Relaxed surfaces of FeIr4B2 (P-3m1)

Miller indices refer to the conventional cell with roughly a = 2.8 Å, c = 12.1 Å. A slab's termination, or an adsorbate's site, needn't be the most stable one. Unless it was free, the lattice is the bulk crystal's, which may come from another functional.

A (0001) slab (4 B, 2 Fe and 8 Ir atoms), relaxed in r2SCAN:
14
Lattice="2.7649 0 0 -1.3825 2.3945 0 0 0 37.2636" pbc="T T F"
Ir 1.382 0.798 7.18
B 0 1.596 8.595
Ir 1.382 0.798 10.151
Fe 0 0 12.307
Ir 0 1.596 14.472
B 1.382 0.798 15.977
Ir 0 1.596 17.425
Ir 1.382 0.798 19.839
B 0 1.596 21.286
Ir 1.382 0.798 22.791
Fe 0 0 24.957
Ir 0 1.596 27.112
B 1.382 0.798 28.669
Ir 0 1.596 30.084
